Relaxed structures: F-43m ZnSe(110) on Pm-3m K3OI(100)

6 cells of ZnSe(110) on 5 of K3OI(100), with [1-10] along [012]; the film is strained by +4.2% and −1.8% in the plane and −1.3% along its normal. The learned potential PET-MAD placed the film on the substrate, for up to three pairs of terminations. DFT then relaxed up to 6 Å on each side of the interface, with the rest of the substrate held and the rest of the film rigid, and the same atoms of each slab alone.

The interface (20 I, 60 K, 20 O, 60 Se and 60 Zn atoms), relaxed in r2SCAN+rVV10:
220
Lattice="5.2581 10.5163 0 -10.5163 5.2581 0 0 0 53.76" pbc="T T F"
K -2.627 2.629 7.397
K -7.885 7.887 7.397
K -2.627 7.887 7.397
K 2.632 7.887 7.397
K -2.627 13.145 7.397
I -0.005 0.002 7.487
I -5.263 5.26 7.487
I -0.005 5.26 7.487
I -5.263 10.518 7.487
I -0.005 10.518 7.487
O -2.624 2.631 9.924
O -7.883 7.889 9.924
O -2.624 7.889 9.924
O 2.634 7.889 9.924
O -2.624 13.147 9.924
K -5.247 2.636 9.982
K 0.012 2.636 9.982
K -7.893 5.259 9.986
K -2.634 5.259 9.986
K 2.624 5.259 9.986
K -5.247 7.894 9.982
K 0.012 7.894 9.982
K -2.634 10.517 9.986
K 2.624 10.517 9.986
K -5.247 13.152 9.982
I 0 0 12.58
K -2.629 2.629 12.58
I -5.258 5.258 12.58
I 0 5.258 12.58
K -7.887 7.887 12.58
K -2.629 7.887 12.58
K 2.629 7.887 12.58
I -5.258 10.516 12.58
I 0 10.516 12.58
K -2.629 13.145 12.58
K -5.258 2.629 15.209
O -2.629 2.629 15.209
K 0 2.629 15.209
K -7.887 5.258 15.209
K -2.629 5.258 15.209
K 2.629 5.258 15.209
O -7.887 7.887 15.209
K -5.258 7.887 15.209
O -2.629 7.887 15.209
K 0 7.887 15.209
O 2.629 7.887 15.209
K -2.629 10.516 15.209
K 2.629 10.516 15.209
K -5.258 13.145 15.209
O -2.629 13.145 15.209
I 0 0 17.838
K -2.629 2.629 17.838
I -5.258 5.258 17.838
I 0 5.258 17.838
K -7.887 7.887 17.838
K -2.629 7.887 17.838
K 2.629 7.887 17.838
I -5.258 10.516 17.838
I 0 10.516 17.838
K -2.629 13.145 17.838
K -5.258 2.629 20.467
O -2.629 2.629 20.467
K 0 2.629 20.467
K -7.887 5.258 20.467
K -2.629 5.258 20.467
K 2.629 5.258 20.467
O -7.887 7.887 20.467
K -5.258 7.887 20.467
O -2.629 7.887 20.467
K 0 7.887 20.467
O 2.629 7.887 20.467
K -2.629 10.516 20.467
K 2.629 10.516 20.467
K -5.258 13.145 20.467
O -2.629 13.145 20.467
K 2.792 7.675 23.024
K -7.818 7.978 22.976
I 0.03 5.118 23.109
I -5.314 5.296 23.126
K -2.535 7.811 23.061
I -5.237 10.384 23.093
I -0.042 10.551 23.055
K -2.723 13.041 23.077
I 0.026 0.277 23.195
K -2.778 2.728 23.202
O 2.732 7.903 25.449
K 2.506 10.393 25.413
O -2.841 13.377 25.507
O -2.499 7.786 25.561
K 0.093 7.764 25.588
K -5.013 7.851 25.635
K -7.873 5.33 25.656
K 0.323 2.846 25.835
K -2.65 10.43 25.975
O -3.043 2.565 26.15
K -5.308 13.479 26.235
K -7.49 10.841 26.336
K -0.436 13.296 26.283
O -7.675 8.116 26.423
K -2.816 5.413 26.477
Zn -2.76 2.164 27.925
Zn -7.051 8.033 28.159
Se -6.065 5.707 28.395
Se -4.66 9.323 28.449
Se 2.788 10.281 28.503
Se -0.758 3.36 28.641
Se 0.948 6.783 28.556
Se -2.658 12.693 28.591
Zn -7.951 4.473 29.138
Zn 0.863 9.091 29.147
Zn -0.931 5.6 29.324
Zn -4.581 11.506 29.28
Se -4.333 2.725 30.296
Zn -3.247 8.737 30.352
Se -7.872 8.86 30.412
Zn -4.898 5.071 30.46
Se -9.639 5.438 30.541
Zn 2.175 5.984 30.532
Zn 3.907 9.694 30.549
Se -0.967 9.783 30.516
Zn 0.438 2.619 30.593
Se -2.773 6.344 30.58
Zn -1.271 12.232 30.552
Se -6.243 12.502 30.63
Zn -3.191 2.158 32.387
Zn -6.61 8.272 32.442
Se -0.952 3.21 32.515
Zn -8.336 4.767 32.537
Zn -1.379 5.623 32.524
Se -6.147 5.849 32.456
Se 0.827 6.698 32.482
Zn 0.367 9.115 32.496
Se -4.41 9.372 32.462
Se 2.554 10.252 32.506
Zn -4.842 11.777 32.539
Se -2.649 12.872 32.508
Zn 0.386 2.57 34.454
Se -4.429 2.786 34.453
Zn -4.872 5.199 34.454
Se -9.687 5.415 34.453
Zn 2.139 6.075 34.454
Se -2.676 6.291 34.453
Zn -3.119 8.704 34.454
Se -7.934 8.921 34.453
Zn 3.891 9.58 34.454
Se -0.923 9.797 34.453
Zn -1.367 12.209 34.454
Se -6.182 12.426 34.453
Zn -3.119 2.131 36.424
Se -0.923 3.224 36.423
Zn -8.377 4.761 36.424
Zn -1.367 5.637 36.424
Se -6.182 5.853 36.423
Se 0.829 6.73 36.423
Zn -6.625 8.266 36.424
Zn 0.386 9.142 36.424
Se -4.429 9.359 36.423
Se 2.582 10.235 36.423
Zn -4.872 11.771 36.424
Se -2.676 12.864 36.423
Zn 0.386 2.57 38.394
Se -4.429 2.786 38.393
Zn -4.872 5.199 38.394
Se -9.687 5.415 38.393
Zn 2.139 6.075 38.394
Se -2.676 6.291 38.393
Zn -3.119 8.704 38.394
Se -7.934 8.921 38.393
Zn 3.891 9.58 38.394
Se -0.923 9.797 38.393
Zn -1.367 12.209 38.394
Se -6.182 12.426 38.393
Zn -3.119 2.131 40.364
Se -0.923 3.224 40.363
Zn -8.377 4.761 40.364
Zn -1.367 5.637 40.364
Se -6.182 5.853 40.363
Se 0.829 6.73 40.363
Zn -6.625 8.266 40.364
Zn 0.386 9.142 40.364
Se -4.429 9.359 40.363
Se 2.582 10.235 40.363
Zn -4.872 11.771 40.364
Se -2.676 12.864 40.363
Zn 0.397 2.568 42.306
Se -4.413 2.781 42.346
Zn -4.861 5.197 42.306
Se -9.671 5.41 42.346
Zn 2.15 6.073 42.306
Se -2.661 6.286 42.346
Zn -3.108 8.702 42.306
Se -7.919 8.915 42.346
Zn 3.903 9.578 42.306
Se -0.908 9.792 42.346
Zn -1.356 12.207 42.306
Se -6.166 12.421 42.346
Se -0.926 3.228 44.283
Se -6.184 5.857 44.283
Se 0.827 6.733 44.283
Se -4.432 9.362 44.283
Se 2.579 10.239 44.283
Se -2.679 12.868 44.283
Zn -3.126 2.138 44.378
Zn -8.384 4.767 44.378
Zn -1.373 5.644 44.378
Zn -6.631 8.273 44.378
Zn 0.38 9.149 44.378
Zn -4.878 11.778 44.378
Zn 0.758 2.384 45.759
Zn -4.5 5.013 45.759
Zn 2.511 5.889 45.759
Zn -2.747 8.518 45.759
Zn 4.264 9.395 45.759
Zn -0.994 12.024 45.759
Se -4.333 2.739 46.401
Se -9.591 5.368 46.401
Se -2.58 6.244 46.401
Se -7.838 8.873 46.401
Se -0.827 9.75 46.401
Se -6.086 12.379 46.401

The strained slab of F-43m ZnSe(110) alone (60 Se and 60 Zn atoms), relaxed in r2SCAN+rVV10:
120
Lattice="5.2581 10.5163 0 -10.5163 5.2581 0 0 0 32" pbc="T T F"
Se -0.826 3.175 7.009
Se -6.085 5.805 7.008
Se 0.926 6.681 7.007
Se -4.331 9.31 7.008
Se 2.679 10.186 7.007
Se -2.578 12.816 7.008
Zn 0.761 8.954 7.65
Zn -2.744 1.943 7.65
Zn -8.002 4.573 7.65
Zn -0.992 5.449 7.65
Zn -6.251 8.079 7.65
Zn -4.496 11.583 7.651
Zn 0.382 2.575 9.03
Zn -4.877 5.203 9.03
Zn 2.134 6.08 9.03
Zn -3.124 8.709 9.03
Zn 3.887 9.585 9.03
Zn -1.371 12.214 9.03
Se -4.43 2.787 9.126
Se -9.688 5.416 9.126
Se -2.678 6.293 9.126
Se -7.935 8.923 9.126
Se -0.925 9.798 9.126
Se -6.182 12.428 9.127
Zn -3.107 2.127 11.103
Se -0.906 3.217 11.062
Zn -8.365 4.756 11.103
Zn -1.354 5.633 11.103
Se -6.164 5.845 11.062
Se 0.847 6.722 11.063
Zn -6.612 8.262 11.103
Zn 0.398 9.138 11.102
Se -4.411 9.351 11.062
Se 2.599 10.227 11.062
Zn -4.859 11.767 11.103
Se -2.659 12.856 11.062
Zn 0.385 2.569 13.046
Se -4.43 2.785 13.046
Zn -4.873 5.198 13.046
Se -9.688 5.415 13.046
Zn 2.138 6.074 13.046
Se -2.677 6.291 13.046
Zn -3.121 8.703 13.046
Se -7.935 8.92 13.046
Zn 3.89 9.58 13.046
Se -0.924 9.796 13.046
Zn -1.368 12.209 13.046
Se -6.183 12.425 13.046
Zn -3.121 2.131 15.016
Se -0.925 3.224 15.015
Zn -8.379 4.76 15.016
Zn -1.368 5.636 15.016
Se -6.183 5.853 15.015
Se 0.828 6.729 15.015
Zn -6.626 8.265 15.016
Zn 0.385 9.142 15.016
Se -4.43 9.358 15.015
Se 2.581 10.234 15.015
Zn -4.873 11.771 15.016
Se -2.677 12.864 15.015
Zn 0.385 2.569 16.986
Se -4.43 2.785 16.985
Zn -4.873 5.198 16.986
Se -9.688 5.415 16.985
Zn 2.138 6.074 16.986
Se -2.677 6.291 16.985
Zn -3.121 8.703 16.986
Se -7.935 8.92 16.985
Zn 3.89 9.58 16.986
Se -0.924 9.796 16.985
Zn -1.368 12.209 16.986
Se -6.183 12.425 16.985
Zn -3.121 2.131 18.956
Se -0.925 3.224 18.955
Zn -8.379 4.76 18.956
Zn -1.368 5.636 18.956
Se -6.183 5.853 18.955
Se 0.828 6.729 18.955
Zn -6.626 8.265 18.956
Zn 0.385 9.142 18.956
Se -4.43 9.358 18.955
Se 2.581 10.234 18.955
Zn -4.873 11.771 18.956
Se -2.677 12.864 18.955
Zn 0.396 2.567 20.898
Se -4.414 2.78 20.938
Zn -4.862 5.196 20.898
Se -9.672 5.409 20.938
Zn 2.149 6.072 20.898
Se -2.662 6.286 20.938
Zn -3.109 8.701 20.898
Se -7.92 8.915 20.938
Zn 3.901 9.578 20.898
Se -0.909 9.791 20.938
Zn -1.357 12.207 20.898
Se -6.167 12.42 20.938
Se -0.927 3.227 22.875
Se -6.185 5.856 22.875
Se 0.825 6.733 22.875
Se -4.433 9.362 22.875
Se 2.578 10.238 22.875
Se -2.68 12.867 22.875
Zn -3.127 2.138 22.97
Zn -8.385 4.767 22.97
Zn -1.374 5.643 22.97
Zn -6.632 8.272 22.97
Zn 0.379 9.149 22.97
Zn -4.88 11.777 22.97
Zn 0.757 2.383 24.351
Zn -4.501 5.012 24.351
Zn 2.51 5.888 24.351
Zn -2.748 8.518 24.351
Zn 4.263 9.394 24.351
Zn -0.996 12.023 24.351
Se -4.334 2.738 24.993
Se -9.592 5.367 24.993
Se -2.581 6.244 24.993
Se -7.839 8.873 24.993
Se -0.829 9.749 24.993
Se -6.087 12.378 24.993

The interface (20 I, 60 K, 20 O, 60 Se and 60 Zn atoms), relaxed in r2SCAN+rVV10:
220
Lattice="5.2581 10.5163 0 -10.5163 5.2581 0 0 0 53.76" pbc="T T F"
K -5.253 2.63 7.098
K 0.005 2.63 7.098
K -7.885 5.262 7.094
K -2.627 5.262 7.094
K 2.631 5.262 7.094
K -5.253 7.888 7.098
K 0.005 7.888 7.098
K -2.627 10.52 7.094
K 2.631 10.52 7.094
K -5.253 13.146 7.098
O -2.63 2.628 7.229
O -7.889 7.886 7.229
O -2.63 7.886 7.229
O 2.628 7.886 7.229
O -2.63 13.144 7.229
I -5.26 5.254 9.737
I -0.002 5.254 9.737
I -5.26 10.512 9.737
I -0.002 10.512 9.737
I 5.256 10.513 9.737
K -2.636 2.627 9.805
K -7.894 7.885 9.805
K -2.636 7.885 9.805
K 2.623 7.885 9.805
K -2.636 13.143 9.805
K -5.258 2.629 12.414
O -2.629 2.629 12.414
K 0 2.629 12.414
K -7.887 5.258 12.414
K -2.629 5.258 12.414
K 2.629 5.258 12.414
O -7.887 7.887 12.414
K -5.258 7.887 12.414
O -2.629 7.887 12.414
K 0 7.887 12.414
O 2.629 7.887 12.414
K -2.629 10.516 12.414
K 2.629 10.516 12.414
K -5.258 13.145 12.414
O -2.629 13.145 12.414
I 0 0 15.043
K -2.629 2.629 15.043
I -5.258 5.258 15.043
I 0 5.258 15.043
K -7.887 7.887 15.043
K -2.629 7.887 15.043
K 2.629 7.887 15.043
I -5.258 10.516 15.043
I 0 10.516 15.043
K -2.629 13.145 15.043
K -5.258 2.629 17.672
O -2.629 2.629 17.672
K 0 2.629 17.672
K -7.887 5.258 17.672
K -2.629 5.258 17.672
K 2.629 5.258 17.672
O -7.887 7.887 17.672
K -5.258 7.887 17.672
O -2.629 7.887 17.672
K 0 7.887 17.672
O 2.629 7.887 17.672
K -2.629 10.516 17.672
K 2.629 10.516 17.672
K -5.258 13.145 17.672
O -2.629 13.145 17.672
I 0 0 20.302
K -2.629 2.629 20.302
I -5.258 5.258 20.302
I 0 5.258 20.302
K -7.887 7.887 20.302
K -2.629 7.887 20.302
K 2.629 7.887 20.302
I -5.258 10.516 20.302
I 0 10.516 20.302
K -2.629 13.145 20.302
K 2.619 5.267 22.834
K 0.009 2.603 22.907
K -2.617 5.251 22.914
K -5.258 7.834 22.89
O -7.884 7.861 22.915
O -2.629 7.889 22.944
K -0.007 7.925 22.913
K -2.646 10.528 22.896
K -5.274 13.19 22.918
O -2.634 13.151 22.947
K -5.256 2.636 22.969
O -2.623 2.624 22.952
K -7.877 5.243 22.959
O 2.612 7.927 22.951
K 2.612 10.536 22.977
I 0.086 5.287 25.248
I -5.34 10.49 25.172
K -7.858 7.903 25.431
I 0.004 0.022 25.523
K -2.536 2.683 25.504
I -5.182 5.193 25.491
K -2.659 7.886 25.456
K 2.574 7.879 25.494
K -2.681 13.125 25.501
I -0.13 10.588 25.556
Se -1.353 4.747 28.717
Se -6.573 7.464 28.672
Se 0.461 8.221 28.671
Se 2.2 11.812 28.678
Se -3.033 14.431 28.71
Se -4.773 10.955 28.761
Zn 0.228 10.551 29.106
Zn -8.496 6.206 29.289
Zn -6.717 9.737 29.346
Zn -3.296 3.559 29.359
Zn -1.467 7.02 29.36
Zn -4.97 13.235 29.367
Zn -0.106 4.165 30.718
Zn -5.358 6.829 30.7
Zn 1.643 7.686 30.724
Zn 3.398 11.208 30.702
Zn -1.841 13.789 30.723
Se 0.355 1.757 30.803
Se -4.936 4.416 30.843
Se 2.092 5.273 30.818
Se -3.152 7.909 30.808
Se 3.84 8.794 30.817
Zn -3.571 10.342 30.763
Se -1.351 11.383 30.755
Se -6.639 7.454 32.74
Se 0.37 8.336 32.749
Se 2.13 11.844 32.743
Se -3.133 14.453 32.743
Zn -3.576 3.741 32.795
Se -1.376 4.827 32.751
Zn -8.839 6.356 32.785
Zn -1.829 7.24 32.789
Zn -7.091 9.866 32.788
Zn -0.072 10.755 32.769
Se -4.889 10.962 32.765
Zn -5.339 13.377 32.789
Se 0.359 1.766 34.731
Zn -0.084 4.178 34.732
Se -4.899 4.395 34.731
Se 2.112 5.271 34.731
Zn -5.342 6.807 34.732
Zn 1.668 7.684 34.732
Se -3.146 7.9 34.731
Se 3.864 8.777 34.731
Zn -3.59 10.313 34.732
Zn 3.421 11.189 34.732
Se -1.394 11.406 34.731
Zn -1.837 13.818 34.732
Zn -3.59 3.74 36.702
Se -1.394 4.833 36.701
Zn -8.848 6.369 36.702
Zn -1.837 7.246 36.702
Se -6.652 7.462 36.701
Se 0.359 8.338 36.701
Zn -7.095 9.875 36.702
Zn -0.084 10.751 36.702
Se -4.899 10.968 36.701
Se 2.112 11.844 36.701
Zn -5.342 13.38 36.702
Se -3.146 14.473 36.701
Se 0.359 1.766 38.671
Zn -0.084 4.178 38.671
Se -4.899 4.395 38.671
Se 2.112 5.271 38.671
Zn -5.342 6.807 38.671
Zn 1.668 7.684 38.671
Se -3.146 7.9 38.671
Se 3.864 8.777 38.671
Zn -3.59 10.313 38.671
Zn 3.421 11.189 38.671
Se -1.394 11.406 38.671
Zn -1.837 13.818 38.671
Zn -3.59 3.74 40.641
Se -1.394 4.833 40.641
Zn -8.848 6.369 40.641
Zn -1.837 7.246 40.641
Se -6.652 7.462 40.641
Se 0.359 8.338 40.641
Zn -7.095 9.875 40.641
Zn -0.084 10.751 40.641
Se -4.899 10.968 40.641
Se 2.112 11.844 40.641
Zn -5.342 13.38 40.641
Se -3.146 14.473 40.641
Se 0.375 1.761 42.624
Zn -0.073 4.176 42.583
Se -4.884 4.39 42.624
Se 2.127 5.266 42.624
Zn -5.331 6.805 42.583
Zn 1.68 7.682 42.583
Se -3.131 7.895 42.624
Se 3.88 8.772 42.624
Zn -3.579 10.311 42.583
Zn 3.432 11.187 42.583
Se -1.378 11.401 42.624
Zn -1.826 13.816 42.583
Se -1.396 4.837 44.561
Se -6.654 7.466 44.561
Se 0.356 8.342 44.561
Se -4.902 10.971 44.561
Se 2.109 11.848 44.561
Se -3.149 14.477 44.561
Zn -3.596 3.747 44.656
Zn -8.854 6.376 44.656
Zn -1.843 7.252 44.656
Zn -7.101 9.881 44.656
Zn -0.091 10.758 44.656
Zn -5.349 13.387 44.656
Zn 0.288 3.992 46.036
Zn -4.97 6.622 46.036
Zn 2.041 7.498 46.036
Zn -3.217 10.127 46.036
Zn 3.793 11.003 46.036
Zn -1.465 13.632 46.036
Se 0.455 1.718 46.678
Se -4.803 4.348 46.678
Se 2.208 5.224 46.678
Se -3.05 7.853 46.678
Se 3.96 8.729 46.678
Se -1.298 11.358 46.678
